Relaxed structures from a DFT study of an O vacancy near the interface of SiO2 on Si(001)

They can include metastable forms and reference structures, such as a clean host or a free molecule. Learned potentials proposed many of the starting structures, and made any amorphous part.

A periodic cell (H6O85Si166, charge -1, net moment 1 μB), relaxed in r2SCAN:
257
Lattice="12.1738 0 0 0 12.1738 0 -0.3008 0.1299 29.8115" pbc="T T T"
O 3.933 1.408 0.09
O 6.014 6.083 0.073
Si 9.373 11.284 0.117
Si 2.482 8.959 0.386
O 10.433 10.099 0.41
Si 2.388 0.947 0.492
Si 5.46 1.932 0.531
Si 4.525 5.563 0.618
Si 11.748 7.678 0.598
Si 7.142 10.581 0.645
Si 11.902 3.89 0.692
Si 7.489 6.629 0.686
Si 9.529 3.268 0.914
O 9.942 0.292 1.049
Si 2.383 11.006 1.65
Si 3.55 7.348 1.8
Si 6.168 0.124 1.909
Si 1.184 2.445 1.891
Si 12.13 5.862 1.941
Si 7.23 8.602 1.934
Si 10.934 9.453 1.867
Si 4.92 3.713 1.977
Si 8.451 4.987 2.054
Si 9.722 1.4 2.243
Si 0.549 10.438 3.116
Si 4.222 11.585 3.123
Si 2.998 3.144 3.245
Si 1.791 6.644 3.223
Si 5.349 8.018 3.229
Si 9.082 9.111 3.307
Si 7.852 0.704 3.438
Si 11.659 1.803 3.427
Si 6.675 4.292 3.397
Si 10.299 5.568 3.378
Si 3.584 1.238 4.539
Si 1.156 8.563 4.505
Si 6.018 6.188 4.629
Si 4.79 9.822 4.612
Si 10.93 3.688 4.677
Si 2.422 4.918 4.674
Si 9.694 7.362 4.741
Si 8.475 10.968 4.661
Si -0.005 12.118 4.699
Si 7.241 2.497 4.785
Si 2.96 9.171 5.949
Si 1.819 0.621 5.999
Si 5.365 1.845 6.012
Si 0.579 4.315 6.022
Si 4.23 5.54 6.025
Si 7.837 6.745 6.039
Si 11.562 7.989 6.001
Si 6.627 10.375 6.004
Si 10.3 11.571 6.03
Si 9.108 3.087 6.064
Si 9.701 1.24 7.385
Si 1.178 2.464 7.353
Si 4.805 3.688 7.368
Si 8.466 4.916 7.398
Si -0.031 6.147 7.365
Si 3.595 7.369 7.357
Si 7.235 8.565 7.396
Si 10.912 9.769 7.405
Si 2.39 10.977 7.362
Si 6.017 12.204 7.368
Si 7.852 0.649 8.725
Si 11.525 1.871 8.732
Si 2.986 3.087 8.732
Si 6.631 4.284 8.743
Si 10.308 5.534 8.731
Si 1.782 6.741 8.734
Si 0.562 10.408 8.747
Si 4.2 11.582 8.737
Si 5.415 7.946 8.753
Si 9.072 9.155 8.76
Si -0.049 0.066 10.111
Si 3.586 1.254 10.09
Si 7.257 2.47 10.107
Si 10.923 3.705 10.098
Si 2.396 4.911 10.104
Si 6.011 6.102 10.125
Si 9.666 7.313 10.124
Si 1.147 8.559 10.086
Si 4.809 9.773 10.11
Si 8.461 11.007 10.095
Si 5.414 1.856 11.444
Si 2.971 9.145 11.439
Si 1.769 0.672 11.481
Si 9.085 3.114 11.459
Si 0.589 4.289 11.467
Si 4.192 5.504 11.515
Si 7.839 6.688 11.499
Si 11.502 7.934 11.453
Si 6.633 10.407 11.457
Si 10.284 11.637 11.451
Si 6.016 0.06 12.828
Si 9.7 1.308 12.82
Si 4.823 3.647 12.848
Si -0.016 6.11 12.812
Si 7.207 8.556 12.782
Si 10.851 9.775 12.766
Si 2.351 10.968 12.766
Si 1.202 2.496 12.892
Si 8.466 4.875 12.915
Si 3.55 7.353 12.853
Si 9.006 9.207 14.121
Si 0.518 10.331 14.094
Si 4.157 11.561 14.132
Si 7.849 0.757 14.168
Si 11.512 1.914 14.22
Si 10.372 5.519 14.196
Si 5.391 7.988 14.166
Si 3.064 3.021 14.292
Si 6.596 4.235 14.279
Si 1.753 6.702 14.258
Si 9.734 7.412 15.443
Si 8.383 11.071 15.445
Si -0.087 12.16 15.421
Si 5.992 6.173 15.492
Si 3.595 1.108 15.631
Si 2.514 4.897 15.617
Si 1.066 8.552 15.569
Si 4.787 9.791 15.556
Si 10.932 3.72 15.654
Si 7.169 2.403 15.756
Si 7.955 6.602 16.657
Si 10.294 11.445 16.725
Si 1.78 0.108 16.818
Si 2.845 9.365 16.83
Si 6.452 10.933 16.787
Si 8.898 3.568 16.914
Si 0.689 4.329 16.945
Si 11.263 8.473 16.896
Si 5.549 1.055 16.992
Si 4.322 5.584 17.023
O 8.304 5.082 17.161
O 10.753 9.97 17.279
O 2.334 10.831 17.346
O 0.412 5.78 17.637
H 4.819 4.37 17.741
H 10.049 0.162 17.893
O 7.85 7.636 17.92
O 1.255 0.764 18.22
O 1.031 3.355 18.218
O 3.085 8.44 18.183
O 6.887 10.168 18.194
O 11.352 7.852 18.41
O 9.222 3.125 18.467
Si 4.151 7.306 18.666
Si 7.034 8.683 18.828
Si 11.71 6.354 18.862
O 10.37 5.481 19.022
O 5.547 8.075 19.003
Si 1.571 2.093 19.064
Si 4.6 1.35 19.179
O 3.184 2.187 19.254
Si 9.666 4.166 19.635
O 4.33 12.018 19.778
O 3.712 6.708 20.139
O 5.612 2.139 20.176
O 0.401 6.346 20.21
O 7.85 8.816 20.218
O 0.774 1.984 20.476
O 10.753 3.428 20.544
O 8.413 4.665 20.504
H 2.113 11.014 20.526
O 6.067 5.71 20.852
O 7.975 1.404 21.043
Si 3.437 11.401 21.006
O 10.581 0.874 21.169
Si 11.527 2.2 21.218
H 2.307 8.028 21.165
O 8.782 11.1 21.216
Si 4.689 6.359 21.403
Si 6.54 1.993 21.488
Si 7.258 4.901 21.584
Si 8.113 9.67 21.564
Si 9.104 0.432 21.678
Si 0.486 6.905 21.716
O 4.16 10.11 21.666
O 1.636 8.032 21.855
O 3.3 0.38 22.143
O 6.733 3.466 22.127
O 11.237 7.537 22.14
O 5.039 7.716 22.197
O 3.972 5.253 22.338
O 6.684 9.851 22.287
O 5.831 1.033 22.597
O 9.108 8.93 22.583
Si 5.203 9.28 22.568
O 0.768 5.619 22.659
O 11.754 2.626 22.766
O 7.721 5.768 22.874
Si 4.305 1.125 23.161
O 3.908 2.686 23.16
O 8.973 0.603 23.286
O 9.935 4.538 23.28
Si 10.311 8.149 23.301
Si 3.867 4.229 23.587
Si 10.987 3.483 23.908
Si 8.892 5.567 23.977
Si 1.066 5.273 24.2
O 9.657 6.974 24.226
O 4.955 9.462 24.167
O 2.448 4.469 24.308
O 11.223 9.094 24.258
O 11.163 0.174 24.561
O 4.194 0.411 24.616
Si 9.747 0.945 24.655
O 5.038 4.527 24.674
O 10.098 2.509 24.834
O -0.094 4.294 24.779
O 1.621 12.011 24.917
O 1.117 6.644 25.038
O 4.793 7.08 25.09
O 8.334 4.958 25.367
Si 5.417 8.537 25.42
O 7.043 8.544 25.576
Si 0.17 12.142 25.631
Si 3.03 12.269 25.695
Si 4.928 5.656 25.834
O 8.853 0.524 25.911
Si 11.151 9.363 25.865
O 9.563 9.483 26.135
O -0.224 10.712 26.325
Si 1.09 7.361 26.486
O 2.229 8.51 26.49
O 0.292 1.308 26.577
O 2.893 1.409 26.643
Si 8.042 9.277 26.635
O 3.648 5.292 26.731
O 6.253 5.807 26.732
O 11.829 8.107 26.652
O 3.241 11.004 26.672
Si 7.654 5.01 26.842
O 4.789 8.998 26.842
O 7.401 10.745 26.887
Si 3.29 9.486 27.223
Si 8.141 12.143 27.237
Si 1.566 1.93 27.426
O 7.183 3.563 27.401
O 1.765 3.55 27.591
O 1.363 6.2 27.602
O 7.068 1.02 27.838
Si 2.477 5.014 27.801
O 8.687 5.801 27.815
O 8.148 8.411 27.989
O 9.258 11.846 28.369
Si 7.012 2.463 28.608
Si 8.742 7.124 28.796
O 3.019 9.401 28.813
O 1.345 1.198 28.851
H -0.187 4.272 29.091
O 3.196 5.158 29.245
H 6.051 10.503 29.214
O 10.285 7.413 29.279
O 8.363 2.729 29.474
O 0.689 8.463 29.78

A periodic cell (H6O85Si166), relaxed in r2SCAN:
257
Lattice="12.1738 0 0 0 12.1738 0 -0.3008 0.1299 29.8115" pbc="T T T"
O 3.934 1.407 0.104
O 6.014 6.083 0.083
Si 9.375 11.285 0.114
Si 2.488 8.961 0.384
O 10.436 10.101 0.414
Si 2.388 0.946 0.488
Si 5.465 1.932 0.528
Si 4.523 5.561 0.616
Si 11.749 7.68 0.6
Si 7.143 10.579 0.643
Si 11.904 3.894 0.692
Si 7.491 6.632 0.683
Si 9.532 3.269 0.921
O 9.938 0.289 1.057
Si 2.386 11.005 1.652
Si 3.551 7.347 1.8
Si 6.17 0.123 1.907
Si 1.181 2.444 1.889
Si 12.128 5.863 1.946
Si 7.232 8.602 1.936
Si 10.934 9.455 1.868
Si 4.922 3.712 1.977
Si 8.452 4.989 2.054
Si 9.722 1.396 2.248
Si 0.552 10.438 3.119
Si 4.226 11.586 3.124
Si 2.997 3.146 3.245
Si 1.794 6.644 3.227
Si 5.35 8.018 3.231
Si 9.083 9.112 3.309
Si 7.849 0.703 3.44
Si 11.66 1.801 3.429
Si 6.676 4.291 3.397
Si 10.296 5.57 3.38
Si 3.583 1.237 4.536
Si 1.156 8.563 4.506
Si 6.018 6.186 4.627
Si 4.789 9.822 4.611
Si 10.926 3.689 4.677
Si 2.422 4.917 4.675
Si 9.694 7.363 4.743
Si 8.476 10.968 4.662
Si -0.006 12.117 4.701
Si 7.239 2.496 4.784
Si 2.959 9.173 5.947
Si 1.818 0.62 5.999
Si 5.361 1.847 6.009
Si 0.576 4.314 6.019
Si 4.23 5.54 6.025
Si 7.835 6.747 6.037
Si 11.562 7.989 6.002
Si 6.627 10.376 6.003
Si 10.299 11.571 6.03
Si 9.106 3.086 6.063
Si 6.012 0.031 7.368
Si 9.7 1.24 7.385
Si 1.175 2.464 7.353
Si 4.803 3.688 7.372
Si 8.463 4.916 7.397
Si -0.032 6.145 7.366
Si 3.592 7.369 7.359
Si 7.234 8.565 7.398
Si 10.911 9.77 7.405
Si 2.387 10.977 7.366
Si 7.85 0.65 8.723
Si 11.524 1.87 8.731
Si 2.983 3.088 8.732
Si 6.629 4.284 8.744
Si 10.306 5.535 8.73
Si 1.782 6.74 8.736
Si 0.559 10.408 8.748
Si 4.198 11.582 8.739
Si 5.413 7.948 8.755
Si 9.071 9.156 8.759
Si -0.052 0.066 10.11
Si 3.583 1.254 10.086
Si 7.255 2.47 10.105
Si 10.921 3.705 10.095
Si 2.394 4.91 10.103
Si 6.009 6.102 10.122
Si 9.665 7.314 10.123
Si 1.145 8.559 10.085
Si 4.808 9.773 10.11
Si 8.457 11.008 10.092
Si 5.412 1.856 11.442
Si 2.968 9.145 11.438
Si 1.765 0.671 11.48
Si 9.084 3.114 11.459
Si 0.587 4.289 11.467
Si 4.191 5.504 11.514
Si 7.838 6.689 11.498
Si 11.5 7.935 11.454
Si 6.631 10.407 11.457
Si 10.28 11.638 11.451
Si 6.013 0.06 12.828
Si 9.696 1.308 12.821
Si 4.822 3.647 12.85
Si -0.018 6.109 12.812
Si 7.207 8.557 12.783
Si 10.849 9.776 12.765
Si 2.349 10.967 12.765
Si 1.2 2.495 12.891
Si 8.462 4.874 12.914
Si 3.548 7.354 12.852
Si 9.006 9.207 14.119
Si 0.516 10.331 14.091
Si 4.154 11.559 14.132
Si 7.845 0.757 14.165
Si 11.509 1.915 14.217
Si 10.369 5.517 14.191
Si 5.389 7.988 14.163
Si 3.061 3.022 14.29
Si 6.595 4.234 14.28
Si 1.752 6.702 14.255
Si 9.732 7.41 15.438
Si 8.38 11.072 15.442
Si -0.088 12.161 15.418
Si 5.988 6.173 15.491
Si 3.595 1.107 15.628
Si 2.513 4.897 15.616
Si 1.064 8.551 15.566
Si 4.787 9.789 15.553
Si 10.93 3.721 15.654
Si 7.164 2.402 15.756
Si 7.952 6.604 16.656
Si 10.293 11.446 16.723
Si 1.779 0.11 16.817
Si 2.845 9.36 16.828
Si 6.451 10.932 16.787
Si 8.895 3.566 16.917
Si 0.688 4.331 16.948
Si 11.261 8.468 16.895
Si 5.545 1.055 16.994
Si 4.32 5.583 17.024
O 8.3 5.08 17.143
O 10.75 9.967 17.263
O 2.335 10.83 17.33
O 0.412 5.785 17.632
H 4.815 4.359 17.725
H 10.05 0.162 17.89
O 7.852 7.64 17.913
O 1.256 0.764 18.216
O 1.03 3.351 18.21
O 3.084 8.435 18.176
O 6.889 10.168 18.189
O 11.347 7.849 18.406
O 9.215 3.125 18.466
Si 4.152 7.305 18.67
Si 7.037 8.684 18.829
Si 11.707 6.352 18.862
O 10.368 5.474 19.005
O 5.548 8.076 18.991
Si 1.572 2.093 19.065
Si 4.599 1.348 19.187
O 3.186 2.189 19.244
Si 9.666 4.165 19.637
O 4.323 12.015 19.774
O 3.715 6.707 20.139
O 5.615 2.136 20.174
O 0.395 6.341 20.209
O 7.851 8.816 20.216
O 0.776 1.983 20.474
O 10.759 3.427 20.535
O 8.417 4.669 20.503
H 2.111 11.014 20.53
O 6.07 5.713 20.85
O 7.978 1.405 21.041
Si 3.434 11.4 21.011
O 10.582 0.875 21.165
Si 11.528 2.199 21.218
H 2.307 8.029 21.165
O 8.783 11.1 21.211
Si 4.692 6.358 21.406
Si 6.544 1.992 21.49
Si 7.259 4.903 21.584
Si 8.115 9.671 21.565
Si 9.105 0.431 21.677
Si 0.484 6.904 21.717
O 4.16 10.11 21.667
O 1.63 8.036 21.848
O 3.304 0.383 22.143
O 6.734 3.468 22.123
O 11.235 7.533 22.14
O 5.039 7.717 22.197
O 3.976 5.252 22.339
O 6.685 9.851 22.283
O 5.833 1.033 22.597
O 9.109 8.931 22.583
Si 5.204 9.281 22.57
O 0.773 5.62 22.658
O 11.754 2.627 22.764
O 7.721 5.769 22.875
Si 4.308 1.126 23.163
O 3.911 2.686 23.163
O 8.975 0.601 23.284
O 9.937 4.541 23.279
Si 10.311 8.149 23.302
Si 3.87 4.229 23.59
Si 10.988 3.484 23.907
Si 8.894 5.569 23.977
Si 1.069 5.273 24.201
O 9.656 6.976 24.228
O 4.96 9.462 24.169
O 2.452 4.472 24.312
O 11.225 9.093 24.259
O 11.164 0.174 24.562
O 4.197 0.41 24.618
Si 9.749 0.946 24.653
O 5.041 4.527 24.678
O 10.098 2.51 24.832
O -0.091 4.294 24.778
O 1.623 12.014 24.918
O 1.118 6.643 25.04
O 4.796 7.081 25.096
O 8.337 4.959 25.369
Si 5.42 8.537 25.423
O 7.046 8.543 25.582
Si 0.171 12.141 25.631
Si 3.032 12.271 25.696
Si 4.931 5.656 25.838
O 8.853 0.527 25.91
Si 11.154 9.364 25.865
O 9.566 9.485 26.14
O -0.22 10.712 26.326
Si 1.091 7.361 26.487
O 2.23 8.51 26.496
O 0.292 1.308 26.58
O 2.895 1.41 26.647
Si 8.046 9.278 26.636
O 3.654 5.291 26.739
O 6.255 5.804 26.739
O 11.83 8.108 26.657
O 3.241 11.007 26.677
Si 7.658 5.011 26.841
O 4.791 9.001 26.845
O 7.404 10.746 26.895
Si 3.292 9.488 27.221
Si 8.145 12.144 27.235
Si 1.566 1.93 27.423
O 7.193 3.563 27.408
O 1.763 3.55 27.598
O 1.365 6.202 27.607
O 7.074 1.018 27.847
Si 2.476 5.014 27.801
O 8.691 5.801 27.818
O 8.153 8.415 27.995
O 9.263 11.85 28.371
Si 7.021 2.463 28.609
Si 8.745 7.125 28.792
O 3.023 9.403 28.816
O 1.346 1.2 28.852
H -0.186 4.279 29.092
H 6.045 10.495 29.217
O 3.192 5.156 29.252
O 10.286 7.411 29.288
O 8.368 2.727 29.486
O 0.692 8.464 29.794

A periodic cell (H6O85Si166, charge +2), relaxed in r2SCAN:
257
Lattice="12.1738 0 0 0 12.1738 0 -0.3008 0.1299 29.8115" pbc="T T T"
O 0.997 8.338 0.011
O 3.95 1.41 0.131
O 10.667 3.556 0.147
O 5.995 6.09 0.075
Si 9.414 11.212 0.103
Si 2.494 8.967 0.372
O 10.44 10.005 0.427
Si 2.4 0.962 0.469
Si 5.477 1.942 0.561
Si 0.013 4.015 0.593
Si 4.509 5.561 0.592
Si 11.764 7.682 0.623
Si 7.15 10.571 0.616
Si 9.151 3.136 0.7
Si 7.482 6.622 0.661
O 9.981 0.17 1.107
Si 2.378 11.015 1.664
Si 3.55 7.35 1.811
Si 6.16 0.098 1.913
Si 1.201 2.451 1.907
Si 7.224 8.597 1.925
Si 10.932 9.44 1.911
Si 4.895 3.719 1.999
Si 8.383 4.927 2.01
Si 12.143 5.884 2.009
Si 9.614 1.384 2.143
Si 0.546 10.448 3.117
Si 4.217 11.579 3.123
Si 5.349 8.018 3.227
Si 11.566 1.857 3.338
Si 2.993 3.143 3.27
Si 10.246 5.526 3.327
Si 1.802 6.669 3.252
Si 9.064 9.096 3.312
Si 7.82 0.686 3.441
Si 6.641 4.294 3.412
Si 1.151 8.585 4.534
Si 3.588 1.23 4.555
Si 5.999 6.191 4.645
Si 4.777 9.818 4.618
Si 12.119 12.169 4.644
Si 10.9 3.693 4.676
Si 2.404 4.916 4.697
Si 9.672 7.331 4.722
Si 8.468 10.962 4.669
Si 7.223 2.488 4.785
Si 1.778 0.636 5.967
Si 5.355 1.847 6.023
Si 0.55 4.32 6.018
Si 4.217 5.538 6.037
Si 7.826 6.741 6.04
Si 11.538 7.977 5.986
Si 2.954 9.18 5.962
Si 6.614 10.376 6.002
Si 10.29 11.582 6.017
Si 9.086 3.084 6.062
Si 9.687 1.241 7.389
Si 1.157 2.466 7.351
Si 4.792 3.685 7.387
Si 8.447 4.912 7.404
Si -0.052 6.148 7.372
Si 3.579 7.369 7.372
Si 7.225 8.566 7.4
Si 10.9 9.77 7.39
Si 2.362 10.994 7.358
Si 6.005 12.204 7.379
Si 7.838 0.652 8.728
Si 11.508 1.872 8.731
Si 2.968 3.084 8.733
Si 10.292 5.532 8.733
Si 1.768 6.737 8.737
Si 0.542 10.406 8.741
Si 4.175 11.594 8.733
Si 6.62 4.283 8.753
Si 5.406 7.947 8.758
Si 9.062 9.164 8.753
Si -0.063 0.064 10.105
Si 3.572 1.256 10.096
Si 7.245 2.469 10.114
Si 10.909 3.704 10.1
Si 2.378 4.906 10.104
Si 5.999 6.102 10.127
Si 9.652 7.319 10.115
Si 1.135 8.559 10.079
Si 4.792 9.779 10.103
Si 8.451 11.011 10.093
Si 5.402 1.859 11.447
Si 11.489 7.936 11.45
Si 2.955 9.144 11.438
Si 1.749 0.67 11.481
Si 9.076 3.114 11.463
Si 0.579 4.285 11.47
Si 4.183 5.497 11.513
Si 7.833 6.692 11.5
Si 6.615 10.415 11.452
Si 10.268 11.645 11.451
Si 6.006 0.063 12.83
Si 9.69 1.31 12.825
Si -0.028 6.111 12.804
Si 3.54 7.348 12.843
Si 7.191 8.561 12.772
Si 10.842 9.778 12.752
Si 2.339 10.967 12.764
Si 1.192 2.493 12.896
Si 4.813 3.647 12.855
Si 8.454 4.875 12.913
Si 8.996 9.216 14.113
Si 0.5 10.331 14.096
Si 4.141 11.56 14.131
Si 7.837 0.764 14.167
Si 11.5 1.92 14.221
Si 10.368 5.513 14.197
Si 5.382 7.987 14.167
Si 3.056 3.02 14.294
Si 6.594 4.235 14.284
Si 1.746 6.695 14.258
Si 9.724 7.416 15.416
Si 8.371 11.074 15.435
Si -0.098 12.164 15.418
Si 5.983 6.172 15.489
Si 4.777 9.79 15.545
Si 3.593 1.105 15.629
Si 2.514 4.896 15.618
Si 1.053 8.545 15.554
Si 10.93 3.722 15.664
Si 7.158 2.404 15.763
Si 7.952 6.614 16.669
Si 10.281 11.453 16.729
Si 1.772 0.111 16.817
Si 2.834 9.354 16.839
Si 6.441 10.938 16.789
Si 8.892 3.569 16.928
Si 11.244 8.468 16.904
Si 5.538 1.056 17
Si 0.692 4.335 16.964
Si 4.323 5.582 17.034
O 8.3 5.088 17.132
O 10.745 9.97 17.25
O 2.323 10.825 17.319
O 0.412 5.795 17.627
H 4.816 4.345 17.712
H 10.034 0.163 17.898
O 7.857 7.655 17.913
O 1.25 0.771 18.206
O 1.043 3.355 18.218
O 3.079 8.423 18.172
O 6.889 10.176 18.181
O 11.32 7.84 18.401
O 9.205 3.126 18.47
Si 4.157 7.304 18.684
Si 7.038 8.698 18.839
Si 11.708 6.349 18.871
O 10.38 5.454 19.005
O 5.548 8.087 18.976
Si 1.579 2.089 19.073
Si 4.603 1.333 19.202
O 3.193 2.178 19.239
Si 9.675 4.152 19.653
O 4.328 11.998 19.775
O 3.732 6.705 20.148
O 5.636 2.122 20.163
O 0.408 6.363 20.203
O 7.849 8.839 20.219
O 0.786 1.965 20.474
O 10.771 3.401 20.53
O 8.432 4.666 20.517
H 2.131 10.976 20.539
O 6.099 5.738 20.857
Si 3.446 11.384 21.025
O 8 1.42 21.061
O 10.595 0.863 21.204
Si 11.544 2.184 21.231
H 2.35 8.034 21.187
O 8.776 11.11 21.246
Si 4.712 6.356 21.42
Si 6.555 1.995 21.49
Si 7.272 4.906 21.597
Si 8.125 9.671 21.586
Si 9.112 0.437 21.713
Si 0.515 6.913 21.718
O 4.186 10.116 21.706
O 1.649 8.055 21.845
O 3.305 0.386 22.133
O 6.723 3.475 22.118
O 11.269 7.527 22.165
O 5.032 7.714 22.22
O 4.009 5.236 22.34
O 6.704 9.826 22.324
O 5.838 1.033 22.588
O 0.83 5.614 22.633
O 9.136 8.915 22.571
Si 5.218 9.271 22.607
O 11.795 2.632 22.764
O 7.742 5.754 22.896
Si 4.314 1.121 23.156
O 3.903 2.676 23.17
O 8.973 0.618 23.321
O 9.982 4.551 23.26
Si 10.333 8.148 23.312
Si 3.896 4.219 23.595
Si 11.031 3.499 23.899
Si 8.936 5.563 23.976
Si 1.106 5.287 24.183
O 9.676 6.977 24.24
O 4.984 9.436 24.211
O 2.493 4.5 24.333
O 11.224 9.107 24.274
O 11.167 0.169 24.577
O 4.219 0.392 24.605
Si 9.771 0.974 24.673
O 5.079 4.489 24.677
O 10.144 2.532 24.833
O -0.052 4.312 24.769
O 1.644 12.007 24.91
O 1.129 6.672 25.005
O 4.939 7.042 25.135
O 8.408 4.928 25.372
Si 5.472 8.529 25.465
Si 0.194 12.139 25.624
O 7.091 8.586 25.661
Si 3.056 12.256 25.682
Si 5.008 5.602 25.849
Si 11.175 9.377 25.878
O 8.889 0.609 25.965
O 9.596 9.523 26.188
O -0.182 10.715 26.337
Si 1.107 7.37 26.457
O 2.249 8.515 26.48
O 0.32 1.31 26.568
O 2.928 1.389 26.646
O 3.712 5.299 26.747
O 11.85 8.114 26.663
Si 8.078 9.352 26.695
O 3.275 10.998 26.671
O 6.309 5.637 26.793
Si 7.79 5.009 26.863
O 4.809 8.973 26.88
O 7.442 10.829 26.943
Si 3.309 9.482 27.212
Si 8.24 12.194 27.297
Si 1.597 1.936 27.389
O 1.809 3.552 27.54
O 7.555 3.578 27.6
O 1.4 6.206 27.569
O 8.776 5.944 27.748
Si 2.505 5.018 27.762
O 7.276 1.076 28.073
O 8.184 8.535 28.092
O 9.385 11.803 28.384
O 1.362 1.246 28.846
Si 7.208 2.538 28.82
Si 8.767 7.189 28.797
O 3.019 9.409 28.814
H 0.374 4.51 29.151
O 3.18 5.151 29.245
H 6.033 10.49 29.205
O 10.303 7.419 29.335
